Relaxed surfaces of Ti3Hf2C4 (C2/m)

Miller indices refer to the conventional cell with roughly a = 10.3 Å, b = 3.2 Å, c = 7.7 Å, beta = 118.2°. A slab's termination, or an adsorbate's site, needn't be the most stable one. Unless it was free, the lattice is the bulk crystal's, which may come from another functional.

A (001) slab (8 C, 4 Hf and 6 Ti atoms), relaxed in r2SCAN:
18
Lattice="3.1918 0 0 -1.5959 5.2908 0 0 0 26.6507" pbc="T T F"
Ti 0 4.891 7.596
C 0.001 0.827 7.973
Hf 1.596 2.358 8.697
C 0.001 3.866 9.331
Ti 1.596 5.273 10.07
C 1.596 1.415 10.689
Hf 0 2.878 11.372
C 1.596 4.409 12.053
Ti 1.596 0.388 12.56
Ti 1.596 3.747 14.091
C 0 5.017 14.597
Hf 0 1.257 15.279
C 1.596 2.72 15.962
Ti 0 4.153 16.581
C -0.001 0.269 17.32
Hf 1.595 1.777 17.954
C -0.001 3.307 18.677
Ti 1.596 4.534 19.054

A (101) slab (20 C, 10 Hf and 15 Ti atoms), relaxed in r2SCAN:
45
Lattice="3.1918 0 0 0 16.129 0 0 0 23.757" pbc="T T F"
C 0 0.146 7.535
C 0 12.937 7.451
C 0 3.241 7.615
C 0 6.508 7.559
Ti 1.596 7.824 7.614
Ti 1.596 11.634 7.61
Hf 1.596 14.676 7.552
Ti 1.596 1.653 7.702
Hf 1.596 4.774 7.699
C 1.596 8.068 9.646
C 1.596 11.392 9.629
Hf 0 9.76 9.657
Ti 0 12.976 9.717
C 1.596 14.53 9.741
Hf 0 0.021 9.823
C 1.596 1.693 9.783
Ti 0 3.072 9.754
Ti 0 6.689 9.759
Ti 1.596 14.329 11.842
Ti 1.596 1.913 11.915
C 0 3.267 11.869
Hf 1.596 4.941 11.859
C 0 6.553 11.867
Ti 1.596 8.121 11.879
C 0 9.688 11.89
Hf 1.596 11.301 11.898
C 0 12.974 11.888
Hf 0 0.092 13.934
C 1.596 1.711 14.016
Ti 0 3.265 14.04
Ti 0 9.552 13.998
Ti 0 13.169 14.003
C 1.596 14.549 13.974
C 1.596 4.849 14.128
Hf 0 6.481 14.1
C 1.596 8.174 14.111
Ti 1.596 4.607 16.147
Ti 1.596 8.417 16.143
Hf 1.596 11.467 16.058
C 0 13 16.142
Ti 1.596 14.588 16.055
Hf 1.596 1.565 16.205
C 0 9.733 16.198
C 0 16.096 16.222
C 0 3.304 16.306

A (201) slab (16 C, 8 Hf and 12 Ti atoms), relaxed in r2SCAN:
36
Lattice="3.1918 0 0 1.5959 11.5071 0 0 0 26.4839" pbc="T T F"
Ti 1.596 8.845 7.579
C 3.192 7.586 7.78
Hf 1.596 5.919 8.302
C 3.192 4.403 8.468
Ti 1.596 2.887 8.845
C 3.192 1.381 8.958
Hf 3.192 11.317 9.202
C 1.596 9.579 9.475
Ti 3.192 8.243 9.893
Ti 3.192 4.644 10.608
C 1.596 3.293 10.901
Hf 3.192 1.649 11.209
C 1.596 0.045 11.425
Ti 1.596 10.019 11.685
C 3.192 8.464 11.968
Hf 1.596 6.888 12.285
C 3.192 5.244 12.633
Ti 1.596 3.928 12.956
Ti 1.596 0.257 13.528
C 1.596 10.448 13.851
Hf 3.192 8.804 14.198
C 1.596 7.228 14.515
Ti 3.192 5.673 14.799
C 1.596 4.139 15.059
Hf 3.192 2.535 15.275
C 1.596 0.891 15.583
Ti 1.596 11.048 15.876
Ti 1.596 7.448 16.591
C 3.192 6.112 17.009
Hf 1.596 4.374 17.282
C 3.192 2.804 17.526
Ti 1.596 1.298 17.639
C 1.596 11.288 18.016
Hf 3.192 9.772 18.182
C 1.596 8.106 18.704
Ti 3.192 6.847 18.905
